Relaxed point defects in Zr2NbGe2 (Immm)

Each is one defect in a periodic cell, named by the atoms that it adds and removes. Nearby atoms may have rearranged, and its site needn't be the most stable one. Unless it was free, the lattice is the bulk crystal's, which may come from another functional.

One Zr vacancy (Ge24Nb12Zr23), relaxed in r2SCAN:
59
Lattice="-8.2244 5.9974 0 -16.4489 0 0 0 0 11.4602" pbc="T T T"
Nb -16.429 0.011 0
Ge -12.386 1.191 0
Ge -4.077 1.263 0
Zr -18.155 2.999 0
Zr -10.073 2.999 0
Zr -6.425 2.999 0
Ge -20.526 4.734 0
Ge -12.386 4.807 0
Nb -16.429 5.987 0
Nb -12.462 2.999 1.831
Zr -10.539 0.007 1.892
Zr -5.887 0.075 1.935
Ge -16.374 1.778 1.889
Ge -8.225 1.772 1.9
Nb -20.54 2.999 1.93
Ge -16.374 4.219 1.889
Ge -8.225 4.226 1.9
Zr -22.335 5.923 1.935
Zr -10.539 5.99 1.892
Nb -8.228 0.003 3.804
Ge -4.096 1.226 3.828
Ge -12.337 1.263 3.792
Zr -18.216 2.999 3.791
Zr -10.025 2.999 3.786
Zr -6.435 2.999 3.84
Ge -12.337 4.735 3.792
Ge -20.545 4.772 3.828
Nb -8.228 5.994 3.804
Zr -14.678 2.999 3.894
Zr -10.558 0.029 5.73
Zr -5.899 0.003 5.73
Ge -16.48 1.75 5.73
Ge -8.243 1.763 5.73
Nb -20.543 2.999 5.73
Nb -12.337 2.999 5.73
Ge -16.48 4.248 5.73
Ge -8.243 4.234 5.73
Zr -22.348 5.994 5.73
Zr -10.558 5.969 5.73
Ge -4.096 1.226 7.632
Zr -14.678 2.999 7.566
Zr -6.435 2.999 7.62
Ge -20.545 4.772 7.632
Nb -8.228 0.003 7.656
Ge -12.337 1.263 7.669
Zr -18.216 2.999 7.669
Zr -10.025 2.999 7.674
Ge -12.337 4.735 7.669
Nb -8.228 5.994 7.656
Zr -5.887 0.075 9.525
Nb -20.54 2.999 9.531
Zr -22.335 5.923 9.525
Zr -10.539 0.007 9.569
Ge -16.374 1.778 9.571
Ge -8.225 1.772 9.56
Nb -12.462 2.999 9.629
Ge -16.374 4.219 9.571
Ge -8.225 4.226 9.56
Zr -10.539 5.99 9.569

One Nb vacancy (Ge24Nb11Zr24), relaxed in r2SCAN:
59
Lattice="-8.2244 5.9974 0 -16.4489 0 0 0 0 11.4602" pbc="T T T"
Nb -8.224 0 0
Ge -12.389 1.23 0
Ge -4.06 1.23 0
Zr -18.227 2.995 0
Zr -14.671 2.995 0
Zr -10.002 3.003 0
Zr -6.447 3.003 0
Ge -20.613 4.768 0
Ge -12.284 4.768 0
Ge -16.449 1.632 1.78
Ge -8.224 4.365 1.78
Zr -10.544 0 1.894
Zr -5.905 0 1.894
Ge -8.224 1.804 1.919
Nb -12.337 2.999 1.903
Nb -4.112 2.999 1.903
Ge -16.449 4.194 1.919
Zr -14.101 0 1.963
Zr -2.348 0 1.963
Nb -8.224 0 3.812
Nb 0 0 3.843
Ge -12.321 1.238 3.821
Ge -4.128 1.238 3.821
Zr -18.227 2.978 3.803
Zr -14.671 2.978 3.803
Zr -10.002 3.02 3.803
Zr -6.447 3.02 3.803
Ge -20.546 4.76 3.821
Ge -12.352 4.76 3.821
Zr -14.103 0 5.73
Zr -10.532 0 5.73
Zr -5.917 0 5.73
Zr -2.345 0 5.73
Ge -16.449 1.772 5.73
Ge -8.224 1.764 5.73
Nb -12.337 2.999 5.73
Nb -4.112 2.999 5.73
Ge -16.449 4.233 5.73
Ge -8.224 4.225 5.73
Nb -8.224 0 7.648
Nb 0 0 7.617
Ge -12.321 1.238 7.639
Ge -4.128 1.238 7.639
Ge -20.546 4.76 7.639
Ge -12.352 4.76 7.639
Zr -18.227 2.978 7.657
Zr -14.671 2.978 7.657
Zr -10.002 3.02 7.657
Zr -6.447 3.02 7.657
Zr -14.101 0 9.497
Zr -2.348 0 9.497
Ge -8.224 1.804 9.541
Ge -16.449 4.194 9.541
Zr -10.544 0 9.566
Zr -5.905 0 9.566
Nb -12.337 2.999 9.557
Nb -4.112 2.999 9.557
Ge -16.449 1.632 9.68
Ge -8.224 4.365 9.68

One Ge vacancy (Ge23Nb12Zr24), relaxed in r2SCAN:
59
Lattice="-8.2244 5.9974 0 -16.4489 0 0 0 0 11.4602" pbc="T T T"
Nb -16.449 0.034 0.033
Ge -12.342 1.225 0.004
Ge -4.107 1.225 0.004
Zr -10.015 2.998 0.012
Zr -6.434 2.998 0.012
Ge -20.552 4.756 0.003
Ge -12.346 4.756 0.003
Nb -16.449 5.978 0.035
Zr -10.543 0.002 1.91
Zr -5.905 0.002 1.91
Ge -8.224 1.779 1.91
Nb -20.529 2.986 1.91
Nb -12.368 2.986 1.91
Ge -16.449 4.07 1.91
Ge -8.224 4.269 1.91
Zr -22.347 5.924 1.91
Zr -10.551 5.924 1.91
Nb -16.449 0.034 3.787
Ge -12.342 1.225 3.816
Ge -4.107 1.225 3.816
Zr -18.235 3.015 3.822
Zr -14.662 3.015 3.822
Zr -10.015 2.998 3.808
Zr -6.434 2.998 3.808
Ge -20.552 4.756 3.817
Ge -12.346 4.756 3.817
Nb -16.449 5.978 3.785
Zr -10.552 0.004 5.719
Zr -5.897 0.004 5.719
Ge -16.449 1.775 5.7
Ge -8.224 1.763 5.71
Nb -12.34 2.993 5.723
Nb -4.108 2.993 5.723
Ge -16.449 4.253 5.734
Ge -8.224 4.256 5.708
Zr -22.355 5.99 5.718
Zr -10.543 5.99 5.718
Nb -16.449 0.013 7.64
Nb -8.224 0.016 7.64
Ge -12.343 1.236 7.64
Ge -4.106 1.236 7.64
Zr -18.226 3.004 7.64
Zr -14.672 3.004 7.64
Zr -9.999 3 7.64
Zr -6.45 3 7.64
Ge -20.556 4.76 7.64
Ge -12.342 4.76 7.64
Ge -16.449 4.253 9.546
Zr -10.552 0.004 9.561
Zr -5.897 0.004 9.561
Ge -16.449 1.775 9.58
Ge -8.224 1.763 9.57
Nb -12.34 2.993 9.558
Nb -4.108 2.993 9.558
Ge -8.224 4.256 9.572
Zr -22.355 5.99 9.563
Zr -10.543 5.99 9.563
Zr -18.235 3.015 11.459
Zr -14.662 3.015 11.459
